Relaxed structures: Fm-3m Au(111) on P-1 Ca2V2O7(001)

12 cells of Au(111) on 2 of Ca2V2O7(001), with [01-1] along [1-10]; the film is strained by +4.3% and −0.4% in the plane and −2.5% along its normal. The learned potential PET-MAD placed the film on the substrate, for up to three pairs of terminations. DFT then relaxed up to 6 Å on each side of the interface, with the rest of the substrate held and the rest of the film rigid, and the same atoms of each slab alone.

The interface (Au60Ca24O84V24), relaxed in r2SCAN+rVV10:
192
Lattice="-5.8107 6.8643 0 -7.4866 -6.8643 0 0 0 43.2" pbc="T T F"
O -9.728 1.613 6.965
O -3.079 1.612 6.965
O -6.967 -5.046 7.493
O -6.13 1.818 7.493
O -9.128 -2.9 7.575
O -8.29 3.964 7.575
O -7.346 -0.619 7.743
O -0.697 -0.619 7.743
Ca -9.603 -0.601 7.804
Ca -2.954 -0.601 7.804
Ca -6.82 -2.84 8.145
Ca -5.982 4.024 8.145
V -9.213 2.631 8.16
V -2.564 2.631 8.16
V -7.412 -6.197 8.548
V -6.574 0.667 8.548
O -11.643 -0.338 8.778
O -4.994 -0.338 8.778
O -4.764 -3.603 9.002
O -3.926 3.261 9.002
O -8.23 1.524 9.176
O -1.582 1.524 9.176
O -9.583 -1.09 10.068
O -2.934 -1.09 10.068
O -7.34 -2.836 10.349
O -6.502 4.028 10.349
O -6.997 -5.925 10.409
O -6.159 0.939 10.409
V -11.323 -0.07 10.604
V -4.674 -0.07 10.604
V -8.626 -2.046 11.135
V -7.788 4.818 11.135
Ca -5.306 -3.579 11.297
O -10.358 1.102 11.315
O -3.709 1.102 11.315
Ca -4.468 3.286 11.297
O -11.794 -1.241 11.675
O -5.146 -1.241 11.675
Ca -8.092 1.322 11.673
Ca -1.443 1.322 11.673
O -9.59 -3.248 11.911
O -8.752 3.616 11.911
O -7.99 -1.013 12.302
O -1.341 -1.013 12.302
O -7.129 -5.415 13.272
O -6.291 1.449 13.272
O -5.547 -3.184 13.671
O -4.709 3.68 13.671
Ca -6.183 -0.895 13.856
O -9.168 1.684 13.858
O -2.519 1.684 13.858
Ca -5.345 5.969 13.856
Ca -9.798 -2.861 14.271
Ca -3.149 -2.861 14.271
O -10.576 -0.692 14.27
O -3.928 -0.692 14.27
V -6.504 -4.388 14.467
V -5.667 2.476 14.467
V -9.658 0.539 14.956
V -3.009 0.539 14.956
O -8.121 -0.496 15.106
O -1.473 -0.496 15.106
O -7.788 -3.621 15.284
O -6.95 3.243 15.284
O -11.319 1.535 15.54
O -4.67 1.535 15.54
O -6.04 -1.208 16.313
O -5.202 5.656 16.313
O -10.409 -2.916 16.57
O -3.76 -2.916 16.57
O -9.238 0.822 16.747
O -2.589 0.822 16.747
V -7.702 -0.212 16.898
V -1.053 -0.212 16.898
V -5.044 -2.149 17.387
V -4.206 4.715 17.387
O -7.621 -5.845 17.583
Ca -8.399 -3.676 17.582
O -6.783 1.019 17.583
Ca -7.561 3.188 17.582
O -8.191 -1.357 17.996
O -1.543 -1.357 17.996
Ca -11.176 1.222 17.997
Ca -4.528 1.222 17.997
O -6.001 -3.353 18.183
O -5.163 3.511 18.183
O -11.068 -1.122 18.582
O -4.42 -1.122 18.582
O -9.37 1.34 19.552
O -2.721 1.34 19.552
O -8.62 -3.293 19.948
O -7.785 3.572 19.952
Ca -9.269 -0.997 20.145
Ca -2.616 -0.998 20.136
O -6.408 -5.29 20.17
O -5.572 1.573 20.162
Ca -6.212 -2.939 20.54
O -7.007 -0.775 20.523
Ca -5.371 3.923 20.533
O -6.163 6.096 20.516
V -8.741 2.364 20.736
V -2.087 2.364 20.735
V -12.713 0.416 21.241
V -6.057 0.411 21.233
O -11.227 -0.635 21.422
O -4.573 -0.64 21.404
O -4.22 -3.745 21.548
O -3.373 3.122 21.546
O -8.589 -5.446 21.808
O -7.759 1.405 21.797
O -9.158 -1.305 22.563
O -2.466 -1.249 22.551
O -6.812 -2.956 22.819
O -5.961 3.888 22.795
O -5.663 0.699 23.05
O -12.322 0.685 23.072
V -10.785 -0.36 23.242
V -4.121 -0.354 23.221
V -8.168 -2.296 23.618
V -7.322 4.559 23.582
Ca -4.817 -3.772 23.803
Ca -3.965 3.096 23.796
O -9.905 0.881 23.983
O -3.259 0.886 23.993
Ca -7.65 1.049 24.114
Ca -1.014 1.014 24.14
O -8.287 3.291 24.189
O -9.098 -3.58 24.28
O -4.559 -1.505 24.296
O -11.206 -1.5 24.352
O -7.654 -1.207 24.806
O -6.79 5.586 24.818
Au -9.197 -3.731 26.937
Au -6.291 -3.197 26.948
Au -11.085 -1.433 26.944
Au -10.171 1.496 26.915
Au -4.555 2.588 26.906
Au -7.167 -5.915 26.988
Au -3.517 -2.559 26.992
Au -8.233 -0.798 27.012
Au -5.366 -0.221 26.977
Au -2.58 0.379 27.032
Au -7.334 2.043 27.007
Au -6.435 4.878 26.987
Au -9.839 -0.209 29.245
Au -5.934 -4.785 29.321
Au -7.905 -2.513 29.252
Au -5.089 -1.903 29.275
Au -2.233 -1.338 29.268
Au -7.003 0.359 29.303
Au -4.179 0.963 29.316
Au -1.307 1.521 29.302
Au -8.927 2.658 29.298
Au -6.089 3.278 29.287
Au -3.251 3.803 29.261
Au -5.183 6.102 29.269
Au -7.576 -4.169 31.579
Au -4.736 -3.597 31.579
Au -9.513 -1.881 31.579
Au -6.673 -1.309 31.579
Au -3.833 -0.737 31.579
Au -0.993 -0.165 31.579
Au -11.45 0.407 31.579
Au -8.61 0.979 31.579
Au -5.77 1.551 31.579
Au -2.93 2.123 31.579
Au -7.707 3.839 31.579
Au -4.867 4.412 31.579
Au -7.235 -5.87 33.881
Au -9.172 -3.582 33.881
Au -6.332 -3.01 33.881
Au -3.491 -2.438 33.881
Au -11.109 -1.294 33.881
Au -8.268 -0.722 33.881
Au -5.428 -0.15 33.881
Au -2.588 0.422 33.881
Au -10.205 1.566 33.881
Au -7.365 2.138 33.881
Au -4.525 2.71 33.881
Au -6.462 4.998 33.881
Au -8.829 -5.277 36.236
Au -5.989 -4.705 36.236
Au -7.926 -2.417 36.236
Au -5.086 -1.845 36.236
Au -2.246 -1.273 36.236
Au -9.863 -0.129 36.236
Au -7.023 0.443 36.236
Au -4.182 1.015 36.236
Au -8.96 2.731 36.236
Au -6.119 3.303 36.236
Au -3.279 3.875 36.236
Au -5.216 6.164 36.236

The strained slab of Fm-3m Au(111) alone (Au60), relaxed in r2SCAN+rVV10:
60
Lattice="-5.8107 6.8643 0 -7.4866 -6.8643 0 0 0 22.4" pbc="T T F"
Au -7.207 -5.964 6.572
Au -9.143 -3.677 6.572
Au -6.303 -3.104 6.572
Au -3.463 -2.532 6.572
Au -11.08 -1.389 6.572
Au -8.242 -0.817 6.572
Au -5.401 -0.245 6.572
Au -2.561 0.327 6.572
Au -10.178 1.472 6.572
Au -7.337 2.043 6.573
Au -4.497 2.616 6.572
Au -6.434 4.904 6.572
Au -5.963 -4.777 8.896
Au -7.899 -2.489 8.896
Au -5.059 -1.917 8.896
Au -2.219 -1.345 8.896
Au -9.836 -0.201 8.896
Au -6.997 0.371 8.896
Au -4.157 0.943 8.896
Au -1.317 1.515 8.896
Au -8.934 2.659 8.896
Au -6.093 3.232 8.896
Au -3.253 3.803 8.896
Au -5.19 6.092 8.896
Au -7.568 -4.174 11.198
Au -4.728 -3.602 11.198
Au -9.505 -1.886 11.198
Au -6.665 -1.314 11.198
Au -3.825 -0.742 11.198
Au -0.985 -0.17 11.198
Au -11.442 0.402 11.198
Au -8.602 0.974 11.198
Au -5.762 1.546 11.198
Au -2.922 2.119 11.198
Au -7.699 3.835 11.198
Au -4.859 4.407 11.198
Au -7.227 -5.875 13.501
Au -9.164 -3.587 13.501
Au -6.323 -3.015 13.501
Au -3.483 -2.443 13.501
Au -11.1 -1.299 13.501
Au -8.26 -0.727 13.501
Au -5.42 -0.155 13.501
Au -2.58 0.417 13.501
Au -10.197 1.561 13.501
Au -7.357 2.133 13.501
Au -4.517 2.705 13.501
Au -6.454 4.993 13.501
Au -8.821 -5.282 15.855
Au -5.981 -4.71 15.855
Au -10.758 -2.994 15.855
Au -7.918 -2.422 15.855
Au -5.078 -1.85 15.855
Au -2.237 -1.278 15.855
Au -12.695 -0.706 15.855
Au -9.855 -0.134 15.855
Au -7.014 0.438 15.855
Au -4.174 1.01 15.855
Au -8.951 2.726 15.855
Au -6.111 3.299 15.855

The interface (Au60Ca24O84V24), relaxed in r2SCAN+rVV10:
192
Lattice="-5.8107 6.8643 0 -7.4866 -6.8643 0 0 0 44.8" pbc="T T F"
O -11.96 0.09 7.298
O -5.311 0.09 7.298
O -9.556 -1.366 7.98
O -2.907 -1.366 7.98
V -10.926 -0.208 8.485
V -4.278 -0.208 8.485
O -7.473 -3.318 8.739
O -6.635 3.547 8.739
O -10.235 1.297 9.047
O -3.586 1.297 9.047
V -8.599 -2.151 9.216
V -7.761 4.713 9.216
Ca -5.304 -3.464 9.477
Ca -4.466 3.4 9.477
O -11.756 -1.103 9.684
O -5.108 -1.103 9.684
Ca -8.079 1.491 9.792
Ca -1.43 1.491 9.792
O -9.685 -3.141 10.119
O -8.847 3.724 10.119
O -7.944 -0.941 10.208
O -1.296 -0.941 10.208
O -7.07 -5.336 11.266
O -6.232 1.528 11.266
O -5.54 -3.123 11.79
Ca -6.15 -0.823 11.782
O -4.702 3.742 11.79
Ca -5.312 6.041 11.782
O -9.16 1.696 11.889
O -2.511 1.696 11.889
O -10.566 -0.656 12.322
O -3.917 -0.656 12.322
Ca -9.816 -2.834 12.398
Ca -3.167 -2.834 12.398
V -6.488 -4.357 12.527
V -5.65 2.507 12.527
V -9.634 0.553 12.99
V -2.985 0.553 12.99
O -8.104 -0.47 13.134
O -1.455 -0.47 13.134
O -7.788 -3.621 13.329
O -6.95 3.243 13.329
O -11.319 1.535 13.586
O -4.67 1.535 13.586
O -6.04 -1.208 14.359
O -5.202 5.656 14.359
O -10.409 -2.916 14.615
O -3.76 -2.916 14.615
O -9.238 0.822 14.793
O -2.589 0.822 14.793
V -7.702 -0.212 14.943
V -1.053 -0.212 14.943
V -5.044 -2.149 15.432
V -4.206 4.715 15.432
O -7.621 -5.845 15.629
Ca -8.399 -3.676 15.628
O -6.783 1.019 15.629
Ca -7.561 3.188 15.628
O -8.191 -1.357 16.041
O -1.543 -1.357 16.041
Ca -11.176 1.222 16.043
Ca -4.528 1.222 16.043
O -6.001 -3.353 16.228
O -5.163 3.511 16.228
O -11.068 -1.122 16.627
O -4.42 -1.122 16.627
O -9.37 1.34 17.597
O -2.721 1.34 17.597
O -8.626 -3.293 17.997
O -7.788 3.571 17.997
O -6.436 -5.29 18.183
Ca -9.262 -1.004 18.182
Ca -2.613 -1.004 18.182
O -5.598 1.575 18.183
Ca -6.228 -2.97 18.597
O -7.006 -0.801 18.596
Ca -5.39 3.894 18.597
O -6.168 6.063 18.596
V -8.745 2.367 18.793
V -2.096 2.367 18.793
V -12.736 0.43 19.281
V -6.087 0.43 19.281
O -11.2 -0.605 19.432
O -4.551 -0.605 19.432
O -4.218 -3.73 19.61
O -3.38 3.134 19.61
O -8.587 -5.439 19.866
O -7.749 1.426 19.866
O -9.119 -1.317 20.639
O -2.47 -1.317 20.639
O -6.827 -2.998 20.878
O -6.018 3.86 20.912
O -12.304 0.736 21.061
O -5.707 0.674 21.081
V -10.783 -0.299 21.23
V -4.154 -0.329 21.216
V -8.119 -2.258 21.688
V -7.303 4.607 21.733
Ca -4.855 -3.804 21.917
O -9.847 0.915 21.908
O -3.249 0.92 21.851
Ca -3.987 3.108 21.867
O -4.619 -1.474 22.323
O -11.265 -1.413 22.349
Ca -0.986 1.086 22.265
O -9.086 -3.479 22.431
Ca -7.614 1.108 22.375
O -8.251 3.387 22.529
O -7.529 -1.262 22.929
O -6.677 5.624 22.936
O -6.682 -5.601 23.756
O -5.735 1.254 23.876
O -4.141 3.522 24.179
O -5.042 -3.403 24.307
O -2.118 1.414 24.314
Ca -5.689 -1.114 24.415
Ca -12.39 -1.005 24.531
O -8.686 1.357 24.59
Ca -9.29 -3.097 24.725
O -3.415 -0.981 24.917
Ca -8.524 3.657 24.871
V -6.096 -4.612 25.01
V -5.1 2.356 24.993
O -10.131 -1.039 25.125
V -2.542 0.338 25.504
V -9 0.119 25.673
O -6.347 3.26 25.666
O -7.396 -3.811 25.761
O -7.563 -0.764 25.769
O -1.024 -0.302 25.981
O -11.091 1.218 26.091
O -4.026 1.476 26.129
Au -8.889 1.205 28.12
Au -7.851 -3.814 28.156
Au -4.99 -3.346 28.193
Au -9.844 -1.608 28.154
Au -6.958 -1.014 28.165
Au -4.141 -0.643 28.197
Au -1.353 0.078 28.203
Au -11.784 0.572 28.238
Au -3.15 2.499 28.203
Au -8.036 4.005 28.201
Au -5.166 4.614 28.244
Au -6.095 1.792 28.292
Au -7.532 -5.584 30.459
Au -9.444 -3.31 30.499
Au -6.615 -2.744 30.483
Au -11.414 -1.022 30.527
Au -8.57 -0.464 30.498
Au -5.709 0.079 30.509
Au -2.877 0.679 30.463
Au -10.505 1.821 30.498
Au -7.686 2.376 30.539
Au -4.809 2.939 30.534
Au -6.76 5.25 30.501
Au -3.77 -2.2 30.554
Au -6.284 -4.458 32.803
Au -8.221 -2.17 32.803
Au -5.381 -1.598 32.803
Au -2.541 -1.026 32.803
Au -10.158 0.118 32.803
Au -7.318 0.69 32.803
Au -4.478 1.262 32.803
Au -1.637 1.834 32.803
Au -9.255 2.978 32.803
Au -6.414 3.55 32.803
Au -3.574 4.122 32.803
Au -5.511 6.41 32.803
Au -7.879 -3.872 35.106
Au -5.039 -3.3 35.106
Au -9.816 -1.583 35.106
Au -6.976 -1.012 35.106
Au -4.136 -0.44 35.106
Au -1.296 0.133 35.106
Au -11.753 0.705 35.106
Au -8.913 1.277 35.106
Au -6.073 1.849 35.106
Au -3.233 2.421 35.106
Au -8.01 4.137 35.106
Au -5.17 4.709 35.106
Au -7.536 -5.567 37.46
Au -9.473 -3.279 37.46
Au -6.633 -2.706 37.46
Au -3.793 -2.134 37.46
Au -11.41 -0.99 37.46
Au -8.57 -0.418 37.46
Au -5.73 0.154 37.46
Au -2.89 0.726 37.46
Au -10.507 1.87 37.46
Au -7.667 2.442 37.46
Au -4.827 3.014 37.46
Au -6.764 5.302 37.46
